Relaxed structures from a DFT study of these cases:
- an O vacancy near the interface of amorphous SiO2 on amorphous InGaZnO4
- an O vacancy with added 2 H near the interface of amorphous SiO2 on amorphous InGaZnO4

They can include metastable forms and reference structures, such as a clean host or a free molecule. Learned potentials proposed many of the starting structures, and made any amorphous part.

A periodic cell (Ga20H2In20O149Si35Zn20, charge +1, net moment 1 μB), relaxed in HSE06:
246
Lattice="11 0 0 0 11 0 0 0 26.3236" pbc="T T T"
O 6.857 4.568 0.01
Si 9.318 10.092 0.047
O 4.762 10.335 0.001
O 7.625 9.985 0.143
O 9.767 0.56 0.365
O 6.717 1.916 0.458
O 1.551 7.526 0.53
Zn 8.851 2.15 0.572
O 4.633 3.783 0.581
Zn 0.443 5.836 0.552
Ga 6.278 0.168 0.711
O 2.155 2.523 0.712
O 2.147 10.466 0.828
In 5.385 5.829 0.923
O 9.54 6.08 0.984
O 6.637 7.487 1.114
O 10 9.065 1.131
In 8.615 7.628 1.853
Ga 0.921 8.759 1.909
Zn 3.006 3.892 1.966
O 9.068 3.273 2.12
In 1.925 1.038 2.19
O 1.077 4.779 2.162
O 6.039 10.797 2.472
O 4.307 5.45 2.686
Zn 4.608 9.415 2.722
Ga 10.702 3.656 2.808
O 2.708 8.495 2.855
O 10.97 7.545 3.103
O 0.731 10.279 3.147
O 5.977 2.877 3.19
O 0.449 2.051 3.273
O 3.136 2.534 3.421
Zn 7.847 2.575 3.396
O 3.515 10.961 3.373
O 8.151 8.575 3.624
Ga 5.547 4.548 3.798
Zn 0.828 5.957 3.846
Zn 3.662 7.025 3.763
Zn 7.454 10.351 3.794
O 7.002 5.668 3.895
In 5.037 1.24 4.034
O 8.54 0.93 4.159
Ga 2.242 9.879 4.161
O 5.122 8.268 4.28
O 10.34 4.62 4.407
In 10.62 0.657 4.588
Zn 6.845 7.455 4.814
In 9.941 8.226 4.777
O 2.394 6.209 4.981
Ga 2.518 2.205 5.145
In 8.408 4.995 5.328
O 6.246 10.945 5.26
O 1.68 0.566 5.417
O 4.761 4.604 5.454
O 7.31 3.233 5.576
O 2.572 9.08 5.741
O 10.082 9.999 5.719
O 8.599 6.991 5.829
O 4.179 1.822 5.92
Zn 5.107 9.411 5.951
O 1.802 3.62 6.086
O 10.134 1.928 6.215
Zn 10.862 3.727 6.17
O 0.2 7.188 6.163
In 7.943 1.277 6.27
Ga 3.12 4.954 6.277
Ga 1.949 7.548 6.519
Ga 5.639 3.568 6.765
O 6.207 8.008 6.928
O 9.493 4.823 7.22
In 2.05 10.551 7.289
O 3.16 6.451 7.432
O 6.152 1.89 7.538
Ga 9.989 6.686 7.487
Zn 9.898 9.98 7.642
O 4.255 10.181 7.555
Ga 4.547 1.006 7.703
O 6.561 4.938 7.71
O 3.917 3.943 7.795
O 7.902 10.691 7.792
Zn 5.313 6.565 8.015
Ga 7.453 8.842 7.983
Zn 10.519 1.779 8.217
O 9.193 8.216 8.237
O 8.611 2.21 8.306
O 1.693 8.672 8.266
O 0.314 0.022 8.388
O 2.807 1.292 8.378
Ga 7.993 3.978 8.505
Ga 2.538 3.087 8.634
O 0.384 6.218 8.77
O 0.705 3.308 8.852
Ga 7.09 1.193 9.176
In 2.295 7.005 9.431
O 4.45 7.556 9.536
O 5.18 0.654 9.632
Ga 10.815 4.736 9.652
O 6.828 8.931 9.714
In 4.784 9.585 9.687
O 6.864 3.076 9.844
O 8.965 4.932 9.783
Zn 0.924 9.609 9.949
O 3.333 3.117 10.401
Zn 5.207 3.824 10.472
O 7.75 0.511 10.796
O 6.113 5.647 10.846
O 3.21 5.787 10.845
O 2.949 10.127 10.784
O 10.332 10.255 10.825
In 3.226 1.129 11.001
In 8.4 9.462 10.963
Ga 7.938 5.738 11.101
O 1.387 8.038 11.177
O 9.839 2.432 11.335
Ga 4.721 6.737 11.348
O 0.41 4.971 11.408
O 8.833 7.277 11.505
Zn 2.282 4.298 11.592
In 7.811 2.425 11.671
Ga 10.634 0.835 11.757
O 1.345 1.491 11.976
O 4.754 8.484 12.128
O 5.766 2.732 12.204
O 8.023 4.445 12.459
In 0.33 6.85 12.501
Zn 10.169 3.947 12.581
In 2.689 8.933 12.715
O 7.532 9.323 12.948
O 3.691 1.433 13.096
O 9.947 0.017 13.348
O 4.644 5.735 13.253
Zn 8.511 7.605 13.395
Ga 5.681 9.474 13.449
O 5.984 0.359 13.5
Si 5.22 1.821 13.478
O 2.458 4.216 13.524
O 2.255 6.88 13.539
O 10.316 8.341 13.631
Zn 7.972 0.116 13.738
In 6.324 4.492 13.748
O 10.118 5.67 13.772
O 1.334 10.039 13.801
O 8.245 2.028 13.929
In 1.843 2.156 13.951
Si 3.176 5.61 14.01
O 10.804 2.814 14.074
Si 10.784 9.82 14.105
O 7.249 6.324 14.429
O 4.031 9.437 14.498
O 5.479 2.865 14.674
Si 9.44 2.533 14.907
O 6.269 8.683 15.123
Si 9.854 5.355 15.334
O 8.963 3.999 15.478
O 3.438 5.623 15.611
Si 7.009 7.335 15.646
O 10.235 9.958 15.645
H 8.268 8.182 15.809
O 2.2 2.008 15.894
H 9.145 6.454 16.041
O 9.767 1.528 16.124
O 0.257 5.241 16.108
Si 4.064 9.806 16.102
O 5.288 10.841 16.298
O 7.863 10.838 16.467
Si 9.482 0.013 16.607
O 2.73 10.527 16.633
O 6.393 6.811 17.005
O 4.345 8.507 17.02
Si 2.473 1.066 17.139
O 4.62 3.854 17.128
Si 3.567 5.057 17.123
Si 6.495 0.265 17.262
O 6.365 1.853 17.491
O 2.13 4.646 17.741
Si 0.646 5.275 17.667
Si 5.144 7.425 17.898
O 3.768 1.544 18.006
Si 5.007 2.575 18.019
O 4.166 6.183 18.124
O 9.954 10.759 18.113
O 1.229 1.071 18.169
O 0.646 6.822 18.172
O 10.554 4.453 18.523
O 6.446 10.523 18.694
Si 10.92 0.707 19.012
O 5.805 8.059 19.231
O 10.021 2.006 19.345
O 5.344 3.053 19.522
O 2.582 8.059 19.527
Si 1.154 7.301 19.627
Si 10.294 3.514 19.815
Si 5.85 9.581 19.854
O 4.306 9.896 20.232
O 0.144 8.334 20.357
O 0.322 10.962 20.368
O 3.09 3.947 20.519
O 1.332 5.978 20.52
O 0.616 3.482 20.728
O 9.059 4.072 20.711
Si 4.668 3.809 20.757
Si 3.3 8.771 20.798
O 5.237 5.319 20.895
Si 1.736 4.546 21.125
Si 0.582 9.64 21.234
O 6.671 9.761 21.217
O 2.143 9.494 21.649
O 4.043 7.631 21.678
O 4.923 2.985 22.113
Si 4.988 6.387 22.077
Si 8.779 3.937 22.299
O 6.447 6.939 22.431
O 7.51 2.993 22.563
O 10.785 9.743 22.608
O 1.859 4.765 22.711
O 8.869 8 22.824
Si 6.731 10.336 22.752
O 6.051 0.797 22.886
Si 6.089 2.39 23.047
O 10.129 3.414 23.007
O 8.492 5.382 23.018
O 8.316 10.572 23.029
Si 7.823 6.854 23.224
O 4.322 5.582 23.336
Si 9.412 9.442 23.355
O 6.089 9.327 23.808
Si 2.876 5.083 23.909
O 5.774 2.843 24.569
Si 10.545 3.458 24.574
O 0.714 2.376 24.824
O 2.943 3.714 24.782
O 2.335 6.365 24.752
O 7.565 6.91 24.83
O 9.691 9.431 24.937
O 2.961 0.94 25.106
O 2.818 9.11 25.076
O 10.871 4.949 25.162
O 9.11 3.198 25.32
Si 2.224 2.384 25.421
In 6.177 8.461 25.618
In 8.685 5.274 25.66
Si 2.743 7.606 25.715
Si 3.155 10.503 25.882
Si 5.941 3.222 26.128
O 4.295 7.304 26.183
